Relaxed point defects in Hf3Sn (I4/mmm)

Each is one defect in a periodic cell, named by the atoms that it adds and removes. Nearby atoms may have rearranged, and its site needn't be the most stable one. Unless it was free, the lattice is the bulk crystal's, which may come from another functional.

One interstitial O atom (Hf36OSn12), relaxed in r2SCAN with the lattice free:
49
Lattice="0 0 -9.4418 10.7571 2.1513 4.7209 -2.1513 -10.7571 -4.7209" pbc="T T T"
Sn -2.134 -10.745 -9.452
Sn 2.154 -6.457 -9.457
Hf 0.003 -8.609 -9.435
Hf 4.318 -8.621 -9.418
Hf -0.009 -4.294 -9.418
Hf 4.306 -4.305 -9.435
Hf 2.151 -8.605 -7.105
Hf 6.457 -8.589 -7.132
Hf 0.006 -6.46 -7.105
Hf 4.303 -6.454 -7.105
Hf 8.611 -6.453 -7.107
Hf 2.157 -4.309 -7.105
Hf 6.45 -4.314 -7.098
Hf 0.022 -2.154 -7.132
Hf 4.298 -2.161 -7.098
Hf 2.158 -0.001 -7.107
Sn 8.609 -0.003 -4.901
Sn 0.001 -8.611 -4.735
Sn 4.292 -8.595 -4.728
Hf 2.154 -6.457 -4.699
Hf 6.46 -6.471 -4.731
Sn 0.017 -4.319 -4.727
Sn 4.308 -4.303 -4.735
Sn 8.606 -4.302 -4.736
Hf 2.14 -2.151 -4.731
Hf 6.471 -2.141 -4.699
Sn 4.31 -0.005 -4.736
Hf 10.747 2.135 -4.699
Hf 2.147 -8.601 -2.375
Hf 6.459 -8.582 -2.4
Hf 0.01 -6.464 -2.375
Hf 4.299 -6.45 -2.375
Hf 8.616 -6.449 -2.377
Hf 2.161 -4.313 -2.375
Hf 6.455 -4.31 -2.387
Hf 0.03 -2.153 -2.4
Hf 4.302 -2.156 -2.387
Hf 8.609 -2.174 -2.411
Hf 2.162 0.004 -2.377
Hf 6.438 -0.003 -2.411
O 8.609 -0.003 -1.944
Sn 6.459 -6.461 -0.015
Hf 8.606 -4.292 -0.01
Sn 2.15 -2.152 -0.015
Sn 6.443 -2.169 -0.011
Hf 4.32 -0.006 -0.01
Hf 8.609 -0.003 0.183
Hf 8.607 -2.181 2.321
Hf 6.43 -0.004 2.321

One interstitial C atom (CHf48Sn16), relaxed in r2SCAN with the lattice free:
65
Lattice="8.6026 8.6026 0 -8.6026 0 -9.4583 -17.2051 17.2051 -18.9165" pbc="T T T"
Hf -23.646 17.19 -26.026
Hf -21.491 19.344 -26.026
Hf -19.334 21.487 -26.02
Hf -17.186 23.635 -26.02
Sn -21.491 17.19 -23.67
Hf -19.339 19.342 -23.677
Sn -17.19 21.491 -23.662
Hf -15.041 23.64 -23.677
Hf -19.335 12.886 -21.296
Hf -17.187 15.033 -21.296
Hf -19.327 17.19 -21.319
Hf -17.187 19.346 -21.296
Hf -15.045 21.488 -21.296
Hf -12.889 23.628 -21.319
Hf -15.056 17.19 -21.248
Hf -12.889 19.357 -21.248
Hf -17.19 12.889 -18.956
Sn -15.045 15.034 -18.928
Hf -17.198 17.19 -18.939
Hf -12.889 17.19 -18.943
Sn -15.045 19.346 -18.928
Sn -10.733 19.346 -18.928
Hf -12.889 21.499 -18.939
Sn -10.731 23.635 -18.949
Hf -15.046 12.893 -16.562
Hf -10.731 12.893 -16.562
Hf -12.889 15.036 -16.568
Hf -8.591 15.032 -16.562
Hf -10.734 17.19 -16.568
Hf -8.591 19.348 -16.562
Hf -12.889 10.755 -16.526
Hf -6.454 17.19 -16.526
Hf -10.745 10.731 -14.201
Sn -12.889 12.883 -14.202
Sn -8.587 12.889 -14.204
Hf -10.737 15.038 -14.219
Hf -6.43 15.046 -14.201
Sn -8.581 17.19 -14.202
Hf -6.43 19.334 -14.201
Sn -4.286 17.19 -14.092
Hf -6.45 8.587 -11.861
Hf -4.286 10.752 -11.861
Hf -10.732 4.289 -11.837
Hf -8.59 6.431 -11.837
Hf -10.721 8.587 -11.79
Hf -8.59 10.744 -11.837
Hf -6.443 12.892 -11.837
Hf -4.286 15.023 -11.79
Hf -4.286 8.587 -9.636
Hf -8.587 4.286 -9.498
Sn -6.444 6.43 -9.491
Hf -8.58 8.587 -9.481
Sn -6.444 10.745 -9.491
Sn -2.128 10.745 -9.491
Hf -4.286 12.881 -9.481
Sn -2.13 15.034 -9.47
C -4.286 8.587 -7.493
Hf -6.444 4.282 -7.104
Hf -4.286 6.419 -7.068
Hf -2.118 8.587 -7.068
Hf 0.019 10.745 -7.104
Hf 2.164 10.739 -4.761
Sn -4.286 4.292 -4.744
Hf -2.142 6.443 -4.742
Sn 0.009 8.587 -4.744

One interstitial B atom (BHf48Sn16), relaxed in r2SCAN with the lattice free:
65
Lattice="8.6344 8.6344 0 -8.6344 0 -9.3966 -17.2688 17.2688 -18.7932" pbc="T T T"
Hf -23.622 17.283 -25.786
Hf -17.282 23.623 -25.786
Hf -19.435 15.13 -23.472
Sn -17.282 17.283 -23.472
Hf -15.13 19.435 -23.472
Sn -12.965 21.6 -23.463
Hf -15.091 23.726 -23.48
Hf -17.282 15.129 -21.114
Hf -15.128 17.283 -21.114
Hf -12.964 19.441 -21.127
Hf -10.806 21.599 -21.127
Sn -15.128 10.803 -18.796
Hf -12.965 12.965 -18.807
Sn -15.119 15.12 -18.765
Sn -10.802 15.128 -18.796
Hf -12.953 17.283 -18.79
Sn -10.802 19.437 -18.796
Hf -8.648 21.587 -18.79
Hf -12.994 10.831 -16.427
Hf -10.831 12.994 -16.427
Hf -12.936 15.1 -16.427
Hf -8.648 15.125 -16.431
Hf -10.805 17.283 -16.431
Hf -6.491 17.283 -16.431
Hf -8.648 19.44 -16.431
Hf -6.465 21.571 -16.427
Hf -10.839 6.457 -14.083
Sn -8.648 8.648 -14.101
Hf -10.839 10.839 -14.083
Hf -6.457 10.839 -14.083
Sn -8.648 12.98 -14.068
Sn -4.331 12.965 -14.066
Hf -6.495 15.13 -14.075
Sn -4.345 17.283 -14.068
Hf -8.648 6.485 -11.755
Hf -6.484 8.648 -11.755
Hf -8.648 10.812 -11.755
Hf -2.177 17.283 -11.755
Hf -4.332 10.807 -11.73
Hf -6.489 12.964 -11.73
Hf -2.172 12.967 -11.73
Hf -4.329 15.124 -11.73
Sn -6.485 2.177 -9.368
Hf -4.331 4.331 -9.41
Sn -6.493 6.494 -9.399
Sn -2.176 6.485 -9.368
Hf -8.648 8.648 -9.418
Hf -4.343 8.648 -9.393
Hf -0.013 8.648 -9.394
Sn -2.176 10.811 -9.368
Hf -0.013 12.978 -9.393
B -0.013 8.648 -7.124
Hf -4.302 2.196 -7.031
Hf -2.196 4.302 -7.031
Hf -4.359 6.465 -7.031
Hf -2.308 8.648 -6.992
Hf -0.013 10.942 -6.992
Hf 2.169 12.994 -7.031
Hf -2.166 2.166 -4.678
Sn -0.013 4.317 -4.672
Sn 4.318 8.648 -4.672
Hf -0.013 2.168 -2.32
Hf 2.145 4.332 -2.334
Hf 4.303 6.49 -2.334
Hf 6.467 8.648 -2.32

One interstitial N atom (Hf48NSn16), relaxed in r2SCAN with the lattice free:
65
Lattice="8.5957 8.5957 0 -8.5957 0 -9.4568 -17.1913 17.1914 -18.9135" pbc="T T T"
Hf -23.626 17.176 -26.02
Hf -21.474 19.328 -26.02
Hf -19.323 21.474 -26.014
Hf -17.177 23.621 -26.014
Sn -21.474 17.176 -23.666
Hf -19.325 19.326 -23.677
Sn -17.176 21.474 -23.66
Hf -15.028 23.622 -23.677
Hf -19.318 12.875 -21.293
Hf -17.173 15.021 -21.293
Hf -19.313 17.176 -21.32
Hf -17.173 19.332 -21.293
Hf -15.034 21.471 -21.293
Hf -12.878 23.611 -21.32
Hf -15.045 17.176 -21.233
Hf -12.878 19.343 -21.233
Hf -17.176 12.878 -18.952
Sn -15.034 15.021 -18.92
Hf -17.193 17.176 -18.931
Hf -12.878 17.176 -18.938
Sn -15.034 19.332 -18.92
Sn -10.723 19.332 -18.92
Hf -12.878 21.491 -18.931
Sn -10.72 23.614 -18.949
Hf -15.029 12.878 -16.557
Hf -10.728 12.878 -16.557
Hf -12.878 15.024 -16.563
Hf -8.58 15.025 -16.557
Hf -10.727 17.176 -16.563
Hf -8.58 19.327 -16.557
Hf -12.878 10.726 -16.528
Hf -6.428 17.176 -16.528
Hf -10.746 10.713 -14.211
Sn -12.878 12.867 -14.202
Sn -8.581 12.878 -14.203
Hf -10.729 15.027 -14.22
Hf -6.415 15.044 -14.211
Sn -8.569 17.176 -14.202
Hf -6.415 19.308 -14.211
Sn -4.283 17.176 -14.031
Hf -6.444 8.581 -11.863
Hf -4.283 10.741 -11.863
Hf -10.723 4.286 -11.837
Hf -8.584 6.425 -11.837
Hf -8.584 10.736 -11.837
Hf -6.438 12.882 -11.837
Hf -4.283 15.009 -11.776
Hf -2.116 17.176 -11.776
Hf -4.283 8.581 -9.642
Hf -8.581 4.283 -9.495
Sn -6.441 6.422 -9.493
Hf -8.564 8.581 -9.475
Sn -6.441 10.739 -9.493
Sn -2.125 10.739 -9.493
Hf -4.283 12.862 -9.475
Sn -2.127 15.021 -9.463
N -4.283 8.581 -7.531
Hf -6.434 4.283 -7.1
Hf -4.283 6.435 -7.071
Hf -2.137 8.581 -7.071
Hf 0.015 10.731 -7.1
Hf -2.15 6.448 -4.754
Hf 2.163 10.73 -4.763
Sn -4.283 4.294 -4.745
Sn 0.003 8.58 -4.745

One interstitial P atom (Hf48PSn16), relaxed in r2SCAN with the lattice free:
65
Lattice="8.6475 8.6475 0 -8.6475 0 -9.4622 -17.2949 17.2949 -18.9244" pbc="T T T"
Hf -23.569 17.309 -25.943
Hf -17.308 23.569 -25.943
Hf -19.467 15.15 -23.651
Sn -17.308 17.309 -23.659
Hf -15.15 19.468 -23.651
Sn -12.985 21.632 -23.626
Hf -17.308 15.13 -21.308
Hf -15.13 17.309 -21.308
Hf -12.98 19.481 -21.278
Hf -10.833 21.628 -21.278
Hf -17.308 17.309 -19.212
Sn -15.145 10.825 -18.913
Sn -15.137 15.137 -18.923
Sn -10.825 15.145 -18.913
Hf -12.987 17.309 -18.919
Hf -8.661 17.309 -18.925
Sn -10.825 19.473 -18.913
Hf -8.661 21.635 -18.919
Hf -13.018 10.859 -16.533
Hf -15.11 12.952 -16.533
Hf -10.859 13.018 -16.533
Hf -12.952 15.11 -16.533
Hf -8.661 15.141 -16.544
Hf -10.829 17.309 -16.544
Hf -6.493 17.309 -16.544
Hf -8.661 19.477 -16.544
Hf -10.824 6.498 -14.179
Hf -10.824 10.824 -14.179
Hf -6.498 10.824 -14.179
Sn -4.337 12.985 -14.164
Hf -6.502 15.15 -14.189
Sn -8.661 12.999 -14.149
Sn -4.351 17.309 -14.149
Sn -8.661 8.661 -13.947
Hf -8.661 6.476 -11.763
Hf -6.475 8.661 -11.763
Hf -8.661 10.847 -11.763
Hf -4.341 10.833 -11.816
Hf -6.489 12.981 -11.816
Hf -2.185 12.989 -11.816
Hf -4.333 15.137 -11.816
Hf -2.199 17.309 -11.763
Sn -6.489 2.185 -9.461
Sn -6.497 6.497 -9.451
Sn -2.185 6.49 -9.461
Hf -4.335 8.661 -9.457
Sn -2.185 10.833 -9.461
Hf -4.337 12.985 -9.486
Hf -0.013 12.983 -9.457
P -0.013 8.661 -7.329
Hf -4.304 2.212 -7.071
Hf -2.212 4.304 -7.071
Hf -6.463 4.371 -7.071
Hf -4.37 6.463 -7.071
Hf -2.401 8.661 -7.019
Hf -0.013 11.048 -7.019
Hf -2.172 2.173 -4.727
Sn -0.013 4.324 -4.687
Hf 2.149 6.498 -4.717
Sn 4.324 8.661 -4.687
Hf -0.013 2.193 -2.383
Hf 2.159 4.342 -2.353
Hf 4.306 6.489 -2.353
Hf 6.455 8.661 -2.383
Hf 4.31 4.338 -0.024

One interstitial H atom (HHf48Sn16), relaxed in r2SCAN with the lattice free:
65
Lattice="8.6003 8.6003 0 -8.6003 0 -9.4161 -17.2007 17.2007 -18.8322" pbc="T T T"
Hf -23.631 17.218 -25.903
Hf -21.48 19.351 -25.908
Hf -19.312 21.518 -25.908
Hf -17.18 23.67 -25.903
Sn -21.48 17.221 -23.554
Sn -17.182 21.518 -23.554
Hf -19.332 19.37 -23.548
Hf -15.027 23.666 -23.55
Hf -19.329 12.918 -21.197
Hf -17.18 15.069 -21.198
Hf -19.328 17.217 -21.198
Hf -15.03 17.219 -21.198
Hf -17.178 19.367 -21.198
Hf -12.879 19.368 -21.197
Hf -15.03 21.518 -21.197
Hf -12.879 23.669 -21.197
Hf -12.879 21.518 -18.889
Hf -17.176 12.918 -18.842
Sn -15.03 15.069 -18.841
Hf -17.179 17.218 -18.843
Hf -12.879 17.215 -18.842
Sn -15.03 19.367 -18.842
Sn -10.728 19.367 -18.842
Sn -10.728 23.669 -18.842
Hf -15.031 8.617 -16.487
Hf -12.879 10.766 -16.489
Hf -15.031 12.918 -16.489
Hf -10.728 12.918 -16.489
Hf -12.879 15.07 -16.489
Hf -8.579 15.069 -16.487
Hf -10.728 17.218 -16.487
Hf -8.579 19.367 -16.487
Sn -12.879 8.615 -14.138
Hf -10.732 10.771 -14.134
Sn -12.879 12.918 -14.137
Sn -8.577 12.918 -14.138
Sn -4.279 12.918 -14.093
Hf -10.732 15.065 -14.134
Hf -6.427 15.066 -14.132
Sn -8.579 17.218 -14.135
Hf -6.426 19.371 -14.134
Hf -10.725 4.318 -11.774
Hf -8.578 6.469 -11.782
Hf -10.728 8.619 -11.782
Hf -6.43 8.617 -11.782
Hf -8.58 10.767 -11.782
Hf -4.279 10.764 -11.774
Hf -6.433 12.918 -11.774
Hf -4.279 15.072 -11.774
Hf -8.582 4.318 -9.426
Sn -6.43 6.469 -9.426
Hf -8.579 8.618 -9.427
Hf -4.279 8.621 -9.426
Sn -6.43 10.767 -9.425
Sn -2.128 10.767 -9.425
Hf -4.279 12.918 -9.425
Sn -2.128 15.069 -9.425
H -4.279 4.318 -7.483
Hf -6.447 4.318 -7.076
Hf -4.279 6.485 -7.076
Hf -2.128 8.617 -7.071
Hf 0.022 10.767 -7.071
Hf -2.131 6.466 -4.716
Sn 0.021 8.618 -4.719
Hf 2.174 10.77 -4.716

One interstitial Cl atom (ClHf48Sn16), relaxed in r2SCAN with the lattice free:
65
Lattice="8.6355 8.6355 0 -8.6355 0 -9.4772 -17.2709 17.2709 -18.9545" pbc="T T T"
Hf -23.549 17.285 -25.98
Hf -17.284 23.549 -25.98
Hf -19.44 15.129 -23.694
Hf -15.129 19.44 -23.694
Sn -12.967 21.602 -23.657
Hf -17.284 15.11 -21.371
Hf -15.109 17.285 -21.371
Hf -12.96 19.453 -21.308
Hf -10.817 21.596 -21.308
Hf -17.284 17.285 -19.313
Sn -15.113 15.113 -18.963
Sn -15.121 10.813 -18.929
Sn -10.812 15.121 -18.929
Hf -12.987 17.285 -18.939
Hf -8.649 17.285 -18.94
Sn -10.812 19.448 -18.929
Hf -8.649 21.623 -18.939
Hf -8.649 15.118 -16.566
Hf -10.815 17.285 -16.566
Hf -6.482 17.285 -16.566
Hf -8.649 19.451 -16.566
Hf -12.993 10.84 -16.549
Hf -10.839 12.993 -16.549
Hf -12.941 15.094 -16.549
Hf -6.458 21.576 -16.549
Hf -10.789 6.509 -14.209
Hf -10.789 10.789 -14.209
Hf -6.509 10.789 -14.209
Sn -8.649 12.968 -14.173
Sn -4.331 12.967 -14.18
Hf -6.494 15.129 -14.217
Sn -8.649 17.285 -14.234
Sn -4.332 17.285 -14.173
Sn -8.649 8.649 -13.924
Hf -8.649 6.472 -11.757
Hf -6.472 8.649 -11.757
Hf -8.649 10.826 -11.757
Hf -4.338 10.817 -11.831
Hf -6.481 12.96 -11.831
Hf -2.182 12.974 -11.831
Hf -4.324 15.117 -11.831
Hf -2.19 17.285 -11.757
Sn -6.478 2.185 -9.486
Sn -6.485 6.486 -9.452
Sn -2.185 6.478 -9.486
Hf -4.311 8.649 -9.462
Sn -2.185 10.821 -9.486
Hf -0.013 12.947 -9.462
Hf -4.331 12.967 -9.496
Cl -0.013 8.649 -7.47
Hf -4.305 2.204 -7.072
Hf -2.204 4.305 -7.072
Hf -4.357 6.459 -7.072
Hf 2.177 12.993 -7.072
Hf -2.384 8.649 -7.025
Hf -0.013 11.02 -7.025
Hf -2.169 2.169 -4.74
Sn -0.013 4.33 -4.696
Hf 2.127 6.509 -4.731
Sn 4.306 8.649 -4.696
Hf -2.188 0.014 -2.416
Hf -0.013 2.189 -2.416
Hf 2.155 4.338 -2.353
Hf 4.298 6.481 -2.353
Hf 4.304 4.331 -0.019

One interstitial F atom (FHf48Sn16), relaxed in r2SCAN with the lattice free:
65
Lattice="8.6098 8.6098 0 -8.6098 0 -9.4395 -17.2196 17.2196 -18.879" pbc="T T T"
Hf -23.665 17.228 -25.983
Hf -21.532 19.361 -25.983
Hf -19.37 21.431 -26.011
Hf -17.126 23.675 -26.011
Sn -21.526 17.222 -23.616
Hf -15.065 19.37 -23.584
Sn -17.212 21.518 -23.605
Hf -19.37 12.903 -21.294
Hf -17.207 15.066 -21.294
Hf -19.37 17.228 -21.294
Hf -12.922 23.675 -21.294
Hf -15.068 17.224 -21.249
Hf -17.211 19.368 -21.249
Hf -12.919 19.373 -21.249
Hf -15.062 21.517 -21.249
Sn -10.76 23.675 -19.057
Hf -12.91 12.916 -18.874
Sn -15.07 15.066 -18.895
Sn -10.76 15.066 -18.868
Hf -12.91 17.215 -18.874
Hf -8.61 17.215 -18.874
Sn -15.065 19.37 -18.898
Sn -10.76 19.375 -18.895
Hf -8.624 21.54 -18.869
Hf -15.075 8.618 -16.543
Hf -12.922 10.77 -16.543
Hf -15.055 12.903 -16.543
Hf -10.76 12.91 -16.53
Hf -12.916 15.066 -16.53
Hf -8.604 15.066 -16.53
Hf -10.76 17.221 -16.53
Hf -8.598 19.361 -16.543
Sn -12.917 8.613 -14.166
Hf -10.76 10.743 -14.172
Sn -12.916 12.909 -14.176
Sn -8.604 12.909 -14.176
Hf -10.76 15.066 -14.164
Hf -6.437 15.066 -14.172
Sn -8.604 17.222 -14.176
Hf -6.455 10.761 -14.145
Hf -10.76 6.456 -13.905
Hf -8.604 6.456 -11.778
Hf -6.452 8.614 -11.809
Hf -8.601 10.763 -11.809
Hf -4.309 10.758 -11.809
Hf -6.458 12.907 -11.809
Hf -2.15 12.91 -11.778
Hf -4.306 15.066 -11.778
Hf -2.15 17.221 -11.778
Sn -6.451 6.456 -9.455
Sn -6.455 10.761 -9.458
Sn -2.15 10.756 -9.455
Hf -4.286 4.32 -9.429
Hf -4.286 8.591 -9.429
Hf -0.015 8.591 -9.429
Hf -0.001 12.916 -9.435
Hf -6.465 4.293 -7.104
Hf -4.394 6.456 -7.132
Hf -2.15 8.7 -7.132
Hf 0.012 10.77 -7.104
F -2.15 6.456 -6.674
Hf -2.15 2.169 -4.733
Sn -4.308 4.298 -4.726
Hf 2.137 6.456 -4.733
Sn 0.007 8.613 -4.726

One interstitial He atom (HeHf48Sn16), relaxed in r2SCAN with the lattice free:
65
Lattice="8.6249 8.5881 -0.0006 0.0007 -8.5881 -9.4502 -17.2484 -17.1763 -18.8993" pbc="T T T"
Hf -10.612 -17.191 -26.078
Hf -17.212 -23.601 -26.002
Hf -10.791 -19.307 -23.648
Hf -10.791 -15.076 -23.648
Sn -12.969 -17.191 -23.376
Hf -8.618 -15.043 -21.297
Hf -6.466 -12.906 -21.293
Hf -15.116 -17.191 -21.232
Hf -10.759 -17.191 -21.238
Hf -12.936 -15.019 -21.233
Hf -4.311 -10.776 -21.234
Hf -17.218 -17.191 -18.939
Sn -10.775 -15.037 -18.919
Hf -8.619 -12.904 -18.939
Sn -6.461 -10.765 -18.917
Hf -4.308 -8.603 -18.914
Hf -12.933 -15.036 -16.564
Hf -8.638 -15.03 -16.562
Hf -10.778 -12.888 -16.559
Hf -6.457 -12.918 -16.558
Hf -8.588 -10.782 -16.552
Hf -4.308 -10.758 -16.565
Hf -6.465 -8.603 -16.564
Hf -2.155 -8.603 -16.568
Sn -12.929 -12.882 -14.2
Sn -8.614 -12.901 -14.199
Hf -6.45 -10.747 -14.203
Sn -8.607 -8.603 -14.196
Sn -4.302 -8.603 -14.209
Hf -6.45 -6.46 -14.203
Hf -2.16 -6.457 -14.207
Hf -2.135 -8.603 -11.851
Hf -8.618 -10.752 -11.847
Hf -4.298 -10.756 -11.846
Hf -6.458 -8.603 -11.841
Hf -4.298 -6.451 -11.846
Hf 0.008 -6.445 -11.849
Hf -2.143 -4.304 -11.847
Hf 2.158 -4.301 -11.844
Hf -4.309 -8.603 -9.566
Hf -8.63 -8.603 -9.48
Sn -6.466 -6.461 -9.487
Sn -2.139 -6.463 -9.495
Hf -4.3 -4.321 -9.475
Hf 0.005 -4.303 -9.49
Sn -2.151 -2.169 -9.47
Sn 2.159 -2.158 -9.487
Hf -4.301 -6.429 -7.164
Hf 4.324 -2.19 -7.165
Hf 2.071 -0.015 -7.155
Hf -2.154 -4.318 -7.109
Hf 2.167 -4.289 -7.109
Hf -0.014 -2.177 -7.112
He 4.792 -0.015 -6.789
Hf -2.16 -2.162 -4.757
Hf 2.186 -2.128 -4.762
Sn 0.005 -0.015 -4.753
Hf 2.186 2.098 -4.762
Sn 4.32 4.263 -4.751
Sn 0.01 -4.306 -4.749
Hf 0.007 -2.174 -2.399
Hf 6.482 4.274 -2.398
Sn 2.162 2.146 -0.017
Hf 4.324 4.29 -0.026
Sn 6.485 6.432 -0.045
